Relaxed surfaces of RuIr2B2 (P63/mmc)

Miller indices refer to the conventional cell with roughly a = 2.8 Å, c = 15.8 Å. A slab's termination, or an adsorbate's site, needn't be the most stable one. Unless it was free, the lattice is the bulk crystal's, which may come from another functional.

A (0001) slab (4 B, 4 Ir and 2 Ru atoms), relaxed in r2SCAN:
10
Lattice="2.8301 0 0 -1.4151 2.451 0 0 0 28.1656" pbc="T T F"
Ir 1.415 0.817 7.212
B 0 1.634 8.541
Ru 1.415 0.817 10.049
B 0 1.634 11.518
Ir 1.415 0.817 12.898
Ir 0 1.634 15.268
B 1.415 0.817 16.648
Ru 0 1.634 18.117
B 1.415 0.817 19.624
Ir 0 1.634 20.954

A (0001) slab with H2O added as an adsorbate (28 B, 2 H, 28 Ir, 1 O and 14 Ru atoms), relaxed in r2SCAN with the first 35 atoms held:
73
Lattice="-1.4151 7.3529 0 -7.0754 2.451 0 0 0 28.1656" pbc="T T F"
Ir -1.415 0.817 5.962
Ir -5.66 3.268 5.962
Ir -2.83 3.268 5.962
Ir -7.075 5.719 5.962
Ir -4.245 5.719 5.962
Ir -1.415 5.719 5.962
Ir -5.66 8.17 5.962
B -2.83 1.634 7.291
B -7.075 4.085 7.291
B -4.245 4.085 7.291
B -1.415 4.085 7.291
B -5.66 6.536 7.291
B -2.83 6.536 7.291
B -7.075 8.987 7.291
Ru -1.415 0.817 8.799
Ru -5.66 3.268 8.799
Ru -2.83 3.268 8.799
Ru -7.075 5.719 8.799
Ru -4.245 5.719 8.799
Ru -1.415 5.719 8.799
Ru -5.66 8.17 8.799
B -2.83 1.634 10.268
B -7.075 4.085 10.268
B -4.245 4.085 10.268
B -1.415 4.085 10.268
B -5.66 6.536 10.268
B -2.83 6.536 10.268
B -7.075 8.987 10.268
Ir -1.415 0.817 11.648
Ir -5.66 3.268 11.648
Ir -2.83 3.268 11.648
Ir -7.075 5.719 11.648
Ir -4.245 5.719 11.648
Ir -1.415 5.719 11.648
Ir -5.66 8.17 11.648
Ir -2.828 1.634 14.043
Ir -7.073 4.081 14.013
Ir -4.241 4.087 14.016
Ir -1.418 4.082 14.012
Ir -5.661 6.541 14.014
Ir -2.829 6.54 14.011
Ir -7.07 8.985 14.016
B -1.407 0.816 15.408
B -5.655 3.268 15.4
B -2.83 3.273 15.41
B -7.074 5.717 15.396
B -4.245 5.722 15.398
B -1.413 5.719 15.396
B -5.661 8.167 15.412
Ru -2.828 1.634 16.9
Ru -7.071 4.084 16.861
Ru -4.243 4.089 16.866
Ru -1.414 4.085 16.858
Ru -5.66 6.535 16.863
Ru -2.827 6.538 16.857
Ru -7.071 8.986 16.864
B -1.419 5.72 18.347
B -1.402 0.811 18.366
B -5.651 3.264 18.359
B -2.826 3.278 18.365
B -7.089 5.713 18.358
B -4.24 5.738 18.36
B -5.66 8.164 18.368
Ir -2.823 1.632 19.706
Ir -7.049 4.086 19.709
Ir -4.251 4.112 19.704
Ir -1.402 4.105 19.707
Ir -5.675 6.514 19.707
Ir -2.817 6.517 19.711
Ir -7.101 8.985 19.701
O -2.749 1.632 21.921
H -2.034 2.264 22.107
H -3.8 8.107 22.124

A (0001) slab with NH3 added as an adsorbate (28 B, 3 H, 28 Ir, 1 N and 14 Ru atoms), relaxed in r2SCAN with the first 35 atoms held:
74
Lattice="-1.4151 7.3529 0 -7.0754 2.451 0 0 0 28.1656" pbc="T T F"
Ir -1.415 0.817 5.962
Ir -5.66 3.268 5.962
Ir -2.83 3.268 5.962
Ir -7.075 5.719 5.962
Ir -4.245 5.719 5.962
Ir -1.415 5.719 5.962
Ir -5.66 8.17 5.962
B -2.83 1.634 7.291
B -7.075 4.085 7.291
B -4.245 4.085 7.291
B -1.415 4.085 7.291
B -5.66 6.536 7.291
B -2.83 6.536 7.291
B -7.075 8.987 7.291
Ru -1.415 0.817 8.799
Ru -5.66 3.268 8.799
Ru -2.83 3.268 8.799
Ru -7.075 5.719 8.799
Ru -4.245 5.719 8.799
Ru -1.415 5.719 8.799
Ru -5.66 8.17 8.799
B -2.83 1.634 10.268
B -7.075 4.085 10.268
B -4.245 4.085 10.268
B -1.415 4.085 10.268
B -5.66 6.536 10.268
B -2.83 6.536 10.268
B -7.075 8.987 10.268
Ir -1.415 0.817 11.648
Ir -5.66 3.268 11.648
Ir -2.83 3.268 11.648
Ir -7.075 5.719 11.648
Ir -4.245 5.719 11.648
Ir -1.415 5.719 11.648
Ir -5.66 8.17 11.648
Ir -2.839 1.65 14.013
Ir -7.089 4.102 14.042
Ir -4.259 4.098 14.014
Ir -1.425 4.104 14.014
Ir -5.678 6.55 14.013
Ir -2.848 6.556 14.014
Ir -7.089 9.009 14.013
B -1.432 0.829 15.41
B -5.668 3.285 15.41
B -2.84 3.286 15.4
B -7.091 5.741 15.41
B -4.26 5.733 15.4
B -1.431 5.739 15.399
B -5.674 8.187 15.397
Ru -2.841 1.65 16.86
Ru -7.089 4.103 16.899
Ru -4.256 4.101 16.864
Ru -1.429 4.106 16.864
Ru -5.676 6.552 16.86
Ru -2.847 6.552 16.864
Ru -7.089 9.007 16.86
B -5.675 8.189 18.342
B -1.43 0.833 18.367
B -5.673 3.289 18.368
B -2.828 3.277 18.359
B -7.093 5.74 18.367
B -4.277 5.728 18.359
B -1.429 5.758 18.359
Ir -2.876 1.651 19.705
Ir -7.093 4.106 19.721
Ir -4.228 4.099 19.708
Ir -1.443 4.137 19.707
Ir -2.867 6.529 19.708
Ir -5.663 6.583 19.705
Ir -7.074 8.983 19.705
N -7.098 4.111 21.866
H -0.863 2.118 22.206
H -7.075 3.155 22.212
H -6.282 4.61 22.21
